Relaxed structures from a DFT study of O at the coincidence interface of Mo(110) with TiN(001)

They can include metastable forms and reference structures, such as a clean host or a free molecule. Learned potentials proposed many of the starting structures, and made any amorphous part.

A periodic cell (Mo69N40OTi40), relaxed in r2SCAN with the first 32 atoms held:
150
Lattice="8.1857 0 0 1.819 10.29 0 0 0 22.2019" pbc="T T T"
N 4.09 0.006 18.455
N 6.087 2.063 18.514
N 3.911 8.24 18.514
N 8.182 0.006 18.633
Ti 6.169 0.065 18.627
Ti 4.034 2.012 18.583
Ti 6.021 4.099 18.626
Ti 3.978 6.204 18.626
Ti 5.964 8.291 18.583
Ti 3.829 10.238 18.627
N 2.019 2.012 18.674
Ti 8.172 2.114 18.725
N 4.009 4.093 18.707
N 8.087 4.115 18.713
Ti 1.993 4.153 18.685
N 1.911 6.188 18.713
N 5.989 6.21 18.707
Ti 8.005 6.15 18.685
Ti 1.826 8.189 18.725
N 7.979 8.291 18.674
Mo 4.085 3.926 20.912
Mo 5.914 6.377 20.912
Mo 2.296 1.406 21.02
Mo 7.702 8.897 21.02
Mo 7.676 1.219 21.227
Mo 5.025 1.287 21.184
Mo 6.89 3.856 21.203
Mo 3.109 6.447 21.203
Mo 4.973 9.016 21.184
Mo 2.322 9.084 21.227
Mo 1.296 3.853 21.275
Mo 8.702 6.45 21.275
Mo 4.078 0.011 1.07
Mo 3.163 2.609 1.123
Mo 5.867 2.586 1.106
Mo 4.987 5.153 1.105
Mo 4.105 7.726 1.105
Mo 6.809 7.698 1.116
Mo 1.355 0.052 1.166
Mo 8.628 2.561 1.184
Mo 2.289 5.146 1.162
Mo 7.683 5.16 1.158
Mo 9.529 7.751 1.178
Mo 8.615 10.26 1.164
Mo 2.26 1.299 3.363
Mo 4.967 1.306 3.37
Mo 7.685 1.306 3.383
Mo 1.33 3.873 3.385
Mo 4.072 3.871 3.374
Mo 6.777 3.876 3.383
Mo 3.164 6.44 3.37
Mo 5.881 6.444 3.365
Mo 8.612 6.445 3.378
Mo 2.256 9.015 3.375
Mo 4.98 9.015 3.361
Mo 7.688 9.021 3.358
Mo 1.335 0.021 5.594
Mo 4.055 0.011 5.568
Mo 6.783 0.009 5.585
Mo 3.148 2.597 5.618
Mo 5.863 2.607 5.622
Mo 8.598 2.587 5.594
Mo 7.662 5.148 5.627
Mo 2.239 5.157 5.599
Mo 4.944 5.155 5.634
Mo 4.061 7.739 5.574
Mo 6.776 7.721 5.604
Mo 9.5 7.73 5.574
Mo 2.268 1.317 7.801
Mo 5.013 1.281 7.804
Mo 7.691 1.284 7.809
Mo 1.232 3.837 7.783
Mo 3.067 6.476 7.783
Mo 5.857 6.46 7.812
Mo 8.614 6.499 7.841
Mo 7.689 9.007 7.791
Mo 2.229 9.062 7.802
Mo 4.051 3.918 7.923
Mo 6.783 3.891 7.885
Mo 4.927 8.992 7.864
Mo 3.807 1.956 9.933
Mo 6.379 0.158 9.96
Mo 8.439 2.295 10.026
Mo 4.306 6.201 9.994
Mo 1.695 7.788 9.99
Mo 6.274 8.203 10.023
Mo 3.546 10.21 9.971
O 4.079 4.091 10.123
Mo 1.997 4.499 10.054
Mo 7.809 5.772 10.088
Ti 4.115 0.004 12.016
Ti 3.93 8.2 12.034
Ti 2.035 2.067 12.133
Ti 6.113 2.097 12.139
Ti 8.024 8.205 12.103
Ti 1.828 10.276 12.114
N 3.87 10.27 12.148
N 6.168 0.01 12.155
N 4.072 2.059 12.153
N 8.173 2.071 12.17
N 1.998 4.115 12.243
Ti 4.077 4.12 12.201
Ti 8.107 4.11 12.247
Ti 1.921 6.16 12.189
N 3.989 6.167 12.216
N 1.873 8.204 12.177
N 5.986 8.243 12.179
N 6.073 4.115 12.259
Ti 6.024 6.159 12.263
N 8.055 6.16 12.265
N 4.106 0.004 14.229
Ti 6.156 0.002 14.258
Ti 4.062 2.043 14.305
N 2.016 2.051 14.301
N 6.112 2.052 14.268
Ti 8.159 2.053 14.282
Ti 1.983 4.111 14.35
N 4.024 4.113 14.349
N 1.928 6.171 14.342
Ti 1.875 8.229 14.283
N 3.924 8.23 14.262
N 8.017 8.234 14.303
Ti 5.972 8.255 14.286
N 1.833 10.286 14.275
Ti 3.877 10.275 14.254
Ti 6.066 4.116 14.382
N 8.115 4.115 14.36
Ti 3.969 6.184 14.352
N 6.018 6.181 14.359
Ti 8.063 6.174 14.368
N 2.048 0.002 16.434
Ti 4.098 0.003 16.433
N 6.148 0.002 16.436
N 4.053 2.055 16.449
Ti 6.11 2.051 16.447
N 5.963 8.241 16.446
Ti 0.006 0.002 16.474
Ti 1.999 2.048 16.498
N 8.152 2.053 16.483
N 1.961 4.115 16.526
Ti 4.003 4.111 16.508
N 6.058 4.118 16.517
Ti 8.112 4.106 16.497
Ti 1.91 6.188 16.502
N 3.958 6.179 16.496
Ti 6.013 6.186 16.509
N 8.059 6.181 16.532
N 1.867 8.24 16.474
Ti 3.903 8.249 16.459
Ti 8.021 8.247 16.509

A slab (Mo70N40OTi40), relaxed in r2SCAN with the first 32 atoms held:
151
Lattice="8.1857 0 0 1.819 10.29 0 0 0 33.25" pbc="T T F"
N 4.089 0.005 12.863
N 6.086 2.062 12.922
N 3.911 8.238 12.922
N 8.182 0.005 13.041
Ti 6.168 0.064 13.035
Ti 4.034 2.011 12.991
Ti 6.02 4.098 13.034
Ti 3.977 6.202 13.034
Ti 5.963 8.289 12.991
Ti 3.829 10.236 13.035
N 2.019 2.01 13.082
Ti 8.172 2.113 13.133
N 4.009 4.092 13.115
N 8.086 4.113 13.121
Ti 1.993 4.152 13.093
Ti 8.005 6.148 13.093
N 1.911 6.187 13.121
N 5.988 6.208 13.115
Ti 1.825 8.187 13.133
N 7.979 8.29 13.082
Mo 4.084 3.924 15.32
Mo 5.913 6.376 15.32
Mo 2.296 1.404 15.428
Mo 7.701 8.896 15.428
Mo 7.676 1.217 15.636
Mo 5.024 1.285 15.592
Mo 6.889 3.854 15.612
Mo 3.108 6.446 15.612
Mo 4.973 9.015 15.592
Mo 2.321 9.083 15.636
Mo 1.295 3.851 15.683
Mo 8.702 6.449 15.683
N 2.042 0.005 6.499
N 6.136 0.005 6.499
N 4.043 2.067 6.505
N 8.138 2.067 6.509
N 1.952 4.123 6.532
N 6.045 4.124 6.524
N 3.952 6.176 6.524
N 8.045 6.177 6.532
N 1.859 8.233 6.509
N 5.954 8.233 6.505
Ti 4.089 0.005 6.67
Ti 8.182 0.005 6.69
Ti 1.997 2.068 6.703
Ti 6.091 2.07 6.686
Ti 3.998 4.125 6.713
Ti 8.091 4.125 6.714
Ti 1.906 6.175 6.714
Ti 5.999 6.176 6.713
Ti 3.906 8.231 6.686
Ti 8 8.232 6.703
Ti 2.038 0.005 8.713
N 4.089 0.005 8.677
Ti 6.14 0.005 8.713
N 8.182 0.005 8.716
N 1.997 2.065 8.735
Ti 4.042 2.066 8.722
N 6.092 2.065 8.701
Ti 8.14 2.064 8.722
Ti 1.952 4.121 8.746
Ti 6.044 4.125 8.739
N 8.092 4.122 8.747
N 1.906 6.178 8.747
Ti 3.953 6.175 8.739
Ti 8.045 6.179 8.746
Ti 1.857 8.236 8.722
N 3.905 8.235 8.701
Ti 5.955 8.234 8.722
N 8.001 8.235 8.735
N 3.998 4.122 8.752
N 5.999 6.178 8.752
Ti 4.089 0.005 10.83
Ti 6.102 2.06 10.843
Ti 3.895 8.24 10.843
N 2.038 0.005 10.872
N 6.14 0.005 10.872
Ti 8.182 0.005 10.861
Ti 1.989 2.057 10.879
N 4.042 2.064 10.872
N 8.141 2.062 10.904
N 1.95 4.12 10.932
Ti 3.994 4.117 10.909
N 6.047 4.125 10.903
Ti 8.098 4.113 10.885
Ti 1.9 6.187 10.885
N 3.951 6.176 10.903
Ti 6.003 6.183 10.909
N 8.047 6.18 10.932
N 1.856 8.238 10.904
N 5.956 8.236 10.872
Ti 8.008 8.243 10.879
Mo 4.088 0.004 17.677
Mo 3.176 2.598 17.727
Mo 5.878 2.579 17.71
Mo 4.998 5.149 17.711
Mo 4.117 7.719 17.711
Mo 6.82 7.7 17.727
Mo 1.365 0.043 17.778
Mo 0.459 2.55 17.79
Mo 2.3 5.143 17.767
Mo 7.692 5.155 17.766
Mo 9.537 7.747 17.79
Mo 8.629 10.255 17.779
Mo 2.293 1.279 19.979
Mo 4.993 1.291 19.982
Mo 7.707 1.288 19.988
Mo 1.357 3.856 19.974
Mo 4.098 3.855 19.97
Mo 6.816 3.864 19.974
Mo 3.179 6.434 19.973
Mo 5.893 6.44 19.971
Mo 8.638 6.446 19.976
Mo 2.288 9.008 19.983
Mo 5.003 9.005 19.978
Mo 7.702 9.018 19.976
Mo 1.361 0.005 22.209
Mo 0.46 2.572 22.2
Mo 3.17 2.583 22.214
Mo 5.877 2.554 22.217
Mo 4.995 5.149 22.19
Mo 7.715 5.133 22.175
Mo 2.27 5.157 22.185
Mo 4.106 7.75 22.205
Mo 6.818 7.715 22.205
Mo 9.531 7.721 22.204
Mo 8.65 10.287 22.207
Mo 4.099 0.006 22.255
Mo 7.715 1.328 24.416
Mo 4.088 3.845 24.448
Mo 1.328 3.884 24.419
Mo 6.816 3.886 24.378
Mo 3.158 6.419 24.375
Mo 5.874 6.433 24.4
Mo 8.636 6.458 24.442
Mo 2.292 1.266 24.459
Mo 5.011 1.307 24.475
Mo 2.307 8.982 24.453
Mo 5.012 8.965 24.489
Mo 7.726 9.036 24.453
Mo 3.012 2.617 26.527
Mo 8.584 2.632 26.48
Mo 7.614 5.24 26.549
Mo 3.078 10.274 26.517
Mo 2.301 5.109 26.567
Mo 1.424 7.624 26.574
Mo 6.893 7.789 26.57
Mo 8.894 10.258 26.634
Mo 5.39 4.072 26.735
Mo 4.572 6.398 26.707
O 8.212 8.719 27.737

A slab (Mo69N40OTi40), relaxed in r2SCAN with the first 32 atoms held:
150
Lattice="8.1857 0 0 1.819 10.29 0 0 0 33.25" pbc="T T F"
N 4.089 0.005 12.863
N 6.086 2.062 12.922
N 3.911 8.238 12.922
N 8.182 0.005 13.041
Ti 6.168 0.064 13.035
Ti 4.034 2.011 12.991
Ti 6.02 4.098 13.034
Ti 3.977 6.202 13.034
Ti 5.963 8.289 12.991
Ti 3.829 10.236 13.035
N 2.019 2.01 13.082
Ti 8.172 2.113 13.133
N 4.009 4.092 13.115
N 8.086 4.113 13.121
Ti 1.993 4.152 13.093
Ti 8.005 6.148 13.093
N 1.911 6.187 13.121
N 5.988 6.208 13.115
Ti 1.825 8.187 13.133
N 7.979 8.29 13.082
Mo 4.084 3.924 15.32
Mo 5.913 6.376 15.32
Mo 2.296 1.404 15.428
Mo 7.701 8.896 15.428
Mo 7.676 1.217 15.636
Mo 5.024 1.285 15.592
Mo 6.889 3.854 15.612
Mo 3.108 6.446 15.612
Mo 4.973 9.015 15.592
Mo 2.321 9.083 15.636
Mo 1.295 3.851 15.683
Mo 8.702 6.449 15.683
N 2.042 0.005 6.498
N 6.136 0.005 6.499
N 4.043 2.067 6.505
N 8.138 2.067 6.51
N 1.952 4.123 6.532
N 6.045 4.124 6.524
N 3.952 6.176 6.524
N 8.045 6.177 6.532
N 1.859 8.233 6.509
N 5.954 8.233 6.505
Ti 4.089 0.005 6.669
Ti 8.182 0.005 6.69
Ti 1.997 2.068 6.703
Ti 6.091 2.07 6.685
Ti 3.998 4.125 6.712
Ti 8.091 4.125 6.714
Ti 1.906 6.175 6.714
Ti 5.999 6.176 6.712
Ti 3.906 8.231 6.685
Ti 8 8.232 6.703
Ti 2.038 0.005 8.713
N 4.089 0.005 8.677
Ti 6.14 0.006 8.713
N 8.182 0.005 8.716
N 1.997 2.065 8.735
Ti 4.042 2.066 8.722
N 6.092 2.065 8.701
Ti 8.14 2.064 8.722
Ti 1.952 4.121 8.746
Ti 6.044 4.125 8.739
N 8.092 4.122 8.747
N 1.906 6.178 8.747
Ti 3.953 6.175 8.739
Ti 8.045 6.179 8.746
Ti 1.857 8.236 8.722
N 3.905 8.235 8.701
Ti 5.956 8.234 8.722
N 8.001 8.235 8.735
N 3.998 4.122 8.752
N 6 6.178 8.752
Ti 4.089 0.005 10.83
Ti 6.102 2.06 10.843
Ti 3.895 8.24 10.843
N 2.038 0.005 10.872
N 6.14 0.005 10.872
Ti 8.182 0.005 10.861
Ti 1.989 2.057 10.879
N 4.042 2.064 10.872
N 8.141 2.062 10.905
N 1.951 4.12 10.932
Ti 3.994 4.117 10.909
N 6.047 4.125 10.903
Ti 8.098 4.114 10.885
Ti 1.9 6.187 10.884
N 3.951 6.176 10.903
Ti 6.003 6.183 10.909
N 8.047 6.18 10.932
N 1.856 8.238 10.904
N 5.956 8.236 10.872
Ti 8.008 8.243 10.879
Mo 4.088 0.005 17.676
Mo 3.176 2.599 17.73
Mo 5.882 2.579 17.715
Mo 4.998 5.149 17.714
Mo 4.118 7.717 17.712
Mo 6.82 7.698 17.727
Mo 1.362 0.043 17.778
Mo 0.46 2.551 17.79
Mo 2.303 5.142 17.768
Mo 7.694 5.156 17.768
Mo 9.537 7.745 17.789
Mo 8.629 10.254 17.773
Mo 2.296 1.285 19.977
Mo 4.997 1.294 19.973
Mo 7.708 1.294 19.987
Mo 1.35 3.864 19.979
Mo 4.097 3.861 19.971
Mo 6.811 3.867 19.979
Mo 3.184 6.434 19.979
Mo 5.902 6.437 19.973
Mo 8.644 6.436 19.98
Mo 2.294 9.009 19.976
Mo 4.999 9.004 19.973
Mo 7.706 9.014 19.973
Mo 1.355 0.008 22.198
Mo 4.094 0.001 22.231
Mo 6.83 -0.001 22.191
Mo 3.164 2.577 22.192
Mo 5.889 2.559 22.211
Mo 8.638 2.577 22.198
Mo 7.712 5.14 22.21
Mo 2.286 5.154 22.198
Mo 4.999 5.153 22.221
Mo 4.109 7.732 22.214
Mo 6.822 7.721 22.195
Mo 9.541 7.721 22.201
Mo 2.292 1.273 24.43
Mo 4.999 1.272 24.432
Mo 7.702 1.318 24.42
Mo 4.098 3.817 24.421
Mo 1.339 3.901 24.433
Mo 8.673 6.444 24.374
Mo 2.312 8.995 24.41
Mo 5.013 9.008 24.419
Mo 7.715 9.024 24.436
Mo 6.812 3.884 24.452
Mo 3.206 6.441 24.473
Mo 5.89 6.435 24.469
Mo 3.04 2.661 26.508
Mo 4.926 4.978 26.506
Mo 2.241 5.127 26.523
Mo 7.02 7.688 26.488
Mo 9.477 7.744 26.533
Mo 1.192 0.113 26.566
Mo 0.584 2.51 26.574
Mo 8.844 10.185 26.556
Mo 7.694 5.202 26.65
O 6.314 4.697 27.858

A slab (Mo70N40OTi40), relaxed in r2SCAN with the first 32 atoms held:
151
Lattice="8.1857 0 0 1.819 10.29 0 0 0 33.25" pbc="T T F"
N 4.089 0.005 12.863
N 6.086 2.062 12.922
N 3.911 8.238 12.922
N 8.182 0.005 13.041
Ti 6.168 0.064 13.035
Ti 4.034 2.011 12.991
Ti 6.02 4.098 13.034
Ti 3.977 6.202 13.034
Ti 5.963 8.289 12.991
Ti 3.829 10.236 13.035
N 2.019 2.01 13.082
Ti 8.172 2.113 13.133
N 4.009 4.092 13.115
N 8.086 4.113 13.121
Ti 1.993 4.152 13.093
Ti 8.005 6.148 13.093
N 1.911 6.187 13.121
N 5.988 6.208 13.115
Ti 1.825 8.187 13.133
N 7.979 8.29 13.082
Mo 4.084 3.924 15.32
Mo 5.913 6.376 15.32
Mo 2.296 1.404 15.428
Mo 7.701 8.896 15.428
Mo 7.676 1.217 15.636
Mo 5.024 1.285 15.592
Mo 6.889 3.854 15.612
Mo 3.108 6.446 15.612
Mo 4.973 9.015 15.592
Mo 2.321 9.083 15.636
Mo 1.295 3.851 15.683
Mo 8.702 6.449 15.683
N 2.042 0.005 6.499
N 6.136 0.005 6.499
N 4.044 2.067 6.506
N 8.138 2.067 6.51
N 1.952 4.123 6.532
N 6.045 4.124 6.524
N 3.952 6.176 6.524
N 8.045 6.177 6.533
N 1.859 8.233 6.51
N 5.954 8.233 6.506
Ti 4.089 0.005 6.669
Ti 8.182 0.005 6.69
Ti 1.997 2.068 6.703
Ti 6.091 2.07 6.686
Ti 3.998 4.125 6.713
Ti 8.091 4.125 6.715
Ti 1.906 6.175 6.714
Ti 5.999 6.176 6.713
Ti 3.906 8.231 6.686
Ti 8 8.232 6.703
Ti 2.038 0.005 8.713
N 4.089 0.005 8.677
Ti 6.14 0.005 8.713
N 8.182 0.005 8.716
N 1.997 2.065 8.736
Ti 4.042 2.066 8.722
N 6.092 2.065 8.701
Ti 8.14 2.064 8.722
Ti 1.952 4.121 8.746
Ti 6.044 4.125 8.739
N 8.092 4.122 8.747
N 1.906 6.178 8.747
Ti 3.953 6.175 8.739
Ti 8.045 6.179 8.747
Ti 1.857 8.236 8.722
N 3.906 8.235 8.701
Ti 5.956 8.234 8.723
N 8.001 8.235 8.735
N 3.998 4.122 8.752
N 6 6.178 8.752
Ti 4.089 0.005 10.831
Ti 6.102 2.06 10.843
Ti 3.895 8.24 10.843
N 2.038 0.005 10.872
N 6.14 0.005 10.872
Ti 8.182 0.005 10.861
Ti 1.989 2.057 10.879
N 4.042 2.064 10.872
N 8.141 2.062 10.905
N 1.95 4.12 10.932
Ti 3.994 4.117 10.908
N 6.047 4.125 10.903
Ti 8.098 4.114 10.886
Ti 1.899 6.187 10.886
N 3.951 6.176 10.903
Ti 6.003 6.183 10.909
N 8.047 6.18 10.932
N 1.856 8.238 10.905
N 5.956 8.236 10.872
Ti 8.008 8.243 10.879
Mo 4.09 0.007 17.675
Mo 3.178 2.604 17.727
Mo 5.882 2.583 17.715
Mo 4.999 5.151 17.711
Mo 4.116 7.721 17.711
Mo 6.821 7.699 17.732
Mo 1.368 0.048 17.779
Mo 0.459 2.554 17.79
Mo 2.3 5.145 17.77
Mo 7.696 5.16 17.77
Mo 9.539 7.752 17.786
Mo 8.632 10.256 17.777
Mo 2.294 1.291 19.971
Mo 5 1.298 19.972
Mo 7.71 1.299 19.987
Mo 1.359 3.864 19.978
Mo 4.099 3.868 19.974
Mo 6.815 3.872 19.971
Mo 3.187 6.442 19.972
Mo 8.644 6.439 19.986
Mo 5.897 6.45 19.97
Mo 2.286 9.011 19.985
Mo 5.005 9.014 19.977
Mo 7.708 9.021 19.975
Mo 1.354 0.017 22.193
Mo 4.09 0.002 22.229
Mo 6.811 0.006 22.216
Mo 3.184 2.58 22.206
Mo 5.896 2.568 22.218
Mo 8.641 2.588 22.196
Mo 2.281 5.169 22.205
Mo 5.004 5.163 22.206
Mo 7.718 5.157 22.192
Mo 4.106 7.737 22.216
Mo 6.83 7.726 22.201
Mo 9.544 7.732 22.205
Mo 2.299 1.296 24.431
Mo 7.738 1.304 24.425
Mo 1.365 3.866 24.43
Mo 4.08 3.887 24.42
Mo 6.812 3.872 24.448
Mo 8.65 6.436 24.414
Mo 5.896 6.473 24.444
Mo 2.293 8.988 24.405
Mo 4.997 9.022 24.421
Mo 4.998 1.298 24.499
Mo 3.188 6.445 24.456
Mo 7.733 9.036 24.473
Mo 3.17 10.26 26.448
Mo 2.244 5.051 26.517
Mo 5.01 5.162 26.54
Mo 0.48 2.48 26.613
Mo 3.135 2.643 26.552
Mo 5.829 2.725 26.562
Mo 7.685 5.226 26.552
Mo 7.06 7.634 26.594
Mo 9.482 7.705 26.584
Mo 8.891 10.264 26.625
O 7.097 1.669 27.735

A slab (Mo70N40OTi40), relaxed in r2SCAN with the first 32 atoms held:
151
Lattice="8.1857 0 0 1.819 10.29 0 0 0 33.25" pbc="T T F"
N 4.089 0.005 12.863
N 6.086 2.062 12.922
N 3.911 8.238 12.922
N 8.182 0.005 13.041
Ti 6.168 0.064 13.035
Ti 4.034 2.011 12.991
Ti 6.02 4.098 13.034
Ti 3.977 6.202 13.034
Ti 5.963 8.289 12.991
Ti 3.829 10.236 13.035
N 2.019 2.01 13.082
Ti 8.172 2.113 13.133
N 4.009 4.092 13.115
N 8.086 4.113 13.121
Ti 1.993 4.152 13.093
Ti 8.005 6.148 13.093
N 1.911 6.187 13.121
N 5.988 6.208 13.115
Ti 1.825 8.187 13.133
N 7.979 8.29 13.082
Mo 4.084 3.924 15.32
Mo 5.913 6.376 15.32
Mo 2.296 1.404 15.428
Mo 7.701 8.896 15.428
Mo 7.676 1.217 15.636
Mo 5.024 1.285 15.592
Mo 6.889 3.854 15.612
Mo 3.108 6.446 15.612
Mo 4.973 9.015 15.592
Mo 2.321 9.083 15.636
Mo 1.295 3.851 15.683
Mo 8.702 6.449 15.683
O 3.992 4.135 4.325
Ti 3.997 4.125 5.962
N 2.044 0.009 6.506
N 6.132 0.006 6.506
N 4.043 2.067 6.548
N 8.137 2.074 6.518
N 8.045 6.17 6.539
N 1.862 8.232 6.515
N 5.95 8.229 6.513
N 1.956 4.122 6.574
N 6.04 4.123 6.567
N 3.952 6.173 6.569
Ti 8.179 0.008 6.686
Ti 2.004 2.077 6.701
Ti 6.081 2.079 6.686
Ti 8.091 4.125 6.703
Ti 1.915 6.165 6.713
Ti 5.991 6.167 6.71
Ti 3.905 8.238 6.679
Ti 8.002 8.229 6.698
Ti 5.909 10.287 6.664
Ti 2.042 0.009 8.709
N 4.088 0.015 8.669
Ti 6.134 0.007 8.709
N 8.181 0.009 8.711
N 1.995 2.068 8.729
Ti 4.04 2.108 8.716
N 6.091 2.067 8.696
Ti 8.137 2.076 8.718
Ti 1.999 4.119 8.744
Ti 5.995 4.125 8.738
N 8.09 4.122 8.726
Ti 3.954 6.137 8.731
N 1.906 6.176 8.738
N 6 6.175 8.745
Ti 8.046 6.168 8.739
Ti 1.863 8.236 8.716
N 3.906 8.226 8.693
Ti 5.951 8.23 8.718
N 8 8.232 8.729
N 3.997 4.123 8.817
Ti 4.088 0.004 10.826
Ti 6.098 2.063 10.831
Ti 3.895 8.242 10.837
N 2.038 0.005 10.871
N 6.139 0.005 10.87
Ti 8.181 0.009 10.852
Ti 1.99 2.058 10.859
N 4.04 2.066 10.875
N 8.14 2.063 10.903
N 1.951 4.12 10.938
N 6.044 4.126 10.909
Ti 8.097 4.114 10.875
Ti 1.903 6.184 10.863
N 3.951 6.174 10.906
Ti 6.001 6.182 10.886
N 8.047 6.179 10.93
N 1.857 8.237 10.902
N 5.956 8.236 10.872
Ti 8.008 8.239 10.87
Ti 3.992 4.118 10.973
Mo 4.091 0.004 17.677
Mo 3.178 2.599 17.728
Mo 5.88 2.579 17.711
Mo 5 5.15 17.712
Mo 4.119 7.72 17.711
Mo 6.821 7.7 17.725
Mo 1.369 0.045 17.778
Mo 0.461 2.551 17.789
Mo 2.306 5.143 17.766
Mo 7.695 5.155 17.767
Mo 9.539 7.748 17.789
Mo 8.632 10.255 17.779
Mo 2.297 1.28 19.977
Mo 4.997 1.293 19.978
Mo 7.71 1.289 19.986
Mo 1.36 3.856 19.975
Mo 4.105 3.859 19.971
Mo 6.82 3.864 19.973
Mo 3.183 6.434 19.973
Mo 5.899 6.44 19.971
Mo 8.643 6.442 19.975
Mo 2.293 9.009 19.986
Mo 5.006 9.005 19.978
Mo 7.706 9.018 19.977
Mo 1.359 0.009 22.209
Mo 4.093 0.003 22.25
Mo 0.466 2.576 22.198
Mo 3.179 2.583 22.21
Mo 5.888 2.555 22.211
Mo 5.003 5.149 22.195
Mo 7.723 5.137 22.184
Mo 2.283 5.16 22.184
Mo 4.118 7.742 22.21
Mo 6.826 7.714 22.21
Mo 9.54 7.721 22.199
Mo 8.646 10.288 22.209
Mo 2.288 1.27 24.448
Mo 7.697 1.312 24.429
Mo 1.345 3.864 24.418
Mo 4.111 3.854 24.436
Mo 6.83 3.874 24.382
Mo 3.178 6.423 24.383
Mo 5.897 6.442 24.437
Mo 8.663 6.432 24.418
Mo 2.31 8.985 24.428
Mo 7.72 9.026 24.448
Mo 4.997 1.311 24.472
Mo 5.011 8.985 24.473
Mo 3.05 2.574 26.509
Mo 8.615 2.613 26.515
Mo 1.395 7.682 26.515
Mo 6.959 7.721 26.509
Mo 1.172 0.107 26.578
Mo 2.339 5.087 26.56
Mo 7.67 5.209 26.559
Mo 8.838 10.19 26.578
Mo 5.416 4.012 26.749
Mo 4.596 6.281 26.75

A slab (Mo69N40OTi40), relaxed in r2SCAN with the first 32 atoms held:
150
Lattice="8.1857 0 0 1.819 10.29 0 0 0 33.25" pbc="T T F"
N 4.089 0.005 12.863
N 6.086 2.062 12.922
N 3.911 8.238 12.922
N 8.182 0.005 13.041
Ti 6.168 0.064 13.035
Ti 4.034 2.011 12.991
Ti 6.02 4.098 13.034
Ti 3.977 6.202 13.034
Ti 5.963 8.289 12.991
Ti 3.829 10.236 13.035
N 2.019 2.01 13.082
Ti 8.172 2.113 13.133
N 4.009 4.092 13.115
N 8.086 4.113 13.121
Ti 1.993 4.152 13.093
Ti 8.005 6.148 13.093
N 1.911 6.187 13.121
N 5.988 6.208 13.115
Ti 1.825 8.187 13.133
N 7.979 8.29 13.082
Mo 4.084 3.924 15.32
Mo 5.913 6.376 15.32
Mo 2.296 1.404 15.428
Mo 7.701 8.896 15.428
Mo 7.676 1.217 15.636
Mo 5.024 1.285 15.592
Mo 6.889 3.854 15.612
Mo 3.108 6.446 15.612
Mo 4.973 9.015 15.592
Mo 2.321 9.083 15.636
Mo 1.295 3.851 15.683
Mo 8.702 6.449 15.683
N 2.042 0.005 6.498
N 6.136 0.005 6.498
N 4.043 2.067 6.505
N 8.138 2.067 6.509
N 1.952 4.123 6.532
N 6.045 4.124 6.524
N 3.952 6.176 6.524
N 8.045 6.177 6.532
N 1.859 8.233 6.509
N 5.954 8.233 6.505
Ti 4.089 0.005 6.669
Ti 8.182 0.005 6.69
Ti 1.997 2.068 6.703
Ti 6.091 2.07 6.685
Ti 3.998 4.125 6.712
Ti 8.091 4.125 6.714
Ti 1.906 6.175 6.714
Ti 5.999 6.176 6.712
Ti 3.906 8.231 6.685
Ti 8 8.232 6.702
Ti 2.038 0.005 8.713
N 4.089 0.005 8.676
Ti 6.14 0.005 8.713
N 8.182 0.005 8.716
N 1.997 2.065 8.735
Ti 4.042 2.066 8.722
N 6.092 2.065 8.7
Ti 8.14 2.064 8.722
Ti 1.952 4.121 8.746
Ti 6.044 4.125 8.739
N 8.091 4.122 8.747
N 1.905 6.178 8.746
Ti 3.953 6.175 8.738
Ti 8.045 6.179 8.746
Ti 1.857 8.236 8.722
N 3.905 8.235 8.701
Ti 5.955 8.235 8.722
N 8 8.235 8.735
N 3.998 4.122 8.751
N 5.999 6.178 8.751
Ti 4.089 0.005 10.83
Ti 6.102 2.06 10.843
Ti 3.895 8.24 10.843
N 2.038 0.005 10.871
N 6.14 0.005 10.871
Ti 8.182 0.005 10.861
Ti 1.989 2.057 10.878
N 4.042 2.064 10.872
N 8.141 2.062 10.904
N 1.95 4.12 10.931
Ti 3.995 4.117 10.909
N 6.046 4.125 10.903
Ti 8.098 4.114 10.885
Ti 1.899 6.187 10.885
N 3.951 6.176 10.903
Ti 6.003 6.183 10.908
N 8.047 6.18 10.931
N 1.856 8.238 10.904
N 5.956 8.236 10.872
Ti 8.008 8.243 10.879
Mo 4.087 0.006 17.675
Mo 3.177 2.606 17.737
Mo 5.881 2.583 17.71
Mo 5 5.152 17.713
Mo 4.117 7.718 17.716
Mo 6.823 7.697 17.726
Mo 1.368 0.046 17.773
Mo 0.459 2.553 17.794
Mo 2.302 5.144 17.769
Mo 7.698 5.157 17.772
Mo 9.54 7.747 17.791
Mo 8.63 10.255 17.777
Mo 2.293 1.287 19.972
Mo 5.007 1.295 19.982
Mo 7.715 1.301 19.977
Mo 1.353 3.868 19.994
Mo 4.103 3.857 19.965
Mo 6.81 3.87 19.979
Mo 3.189 6.429 19.972
Mo 5.905 6.44 19.979
Mo 8.638 6.441 19.976
Mo 2.284 9.009 19.985
Mo 5.009 9.009 19.963
Mo 7.708 9.016 19.971
Mo 1.362 0.009 22.199
Mo 4.095 0.011 22.217
Mo 6.82 0.002 22.212
Mo 3.183 2.586 22.188
Mo 5.904 2.568 22.222
Mo 8.634 2.573 22.195
Mo 7.715 5.146 22.225
Mo 2.28 5.153 22.195
Mo 5.011 5.152 22.218
Mo 4.103 7.738 22.199
Mo 6.83 7.736 22.224
Mo 9.541 7.721 22.185
Mo 2.285 1.269 24.404
Mo 4.97 1.288 24.438
Mo 1.373 3.855 24.414
Mo 4.135 3.879 24.442
Mo 3.187 6.437 24.415
Mo 2.284 8.994 24.403
Mo 7.726 9.042 24.444
Mo 7.726 1.289 24.462
Mo 6.837 3.845 24.498
Mo 8.614 6.448 24.456
Mo 5.896 6.483 24.456
Mo 5.015 9.005 24.455
Mo 3.176 2.573 26.45
Mo 4.983 5.187 26.495
Mo 7.665 5.175 26.467
Mo 3.974 7.664 26.479
Mo 1.438 7.752 26.481
Mo 8.845 10.273 26.501
Mo 1.302 0.034 26.561
Mo 0.664 2.537 26.605
Mo 2.292 5.041 26.616
O 0.773 4.214 27.733
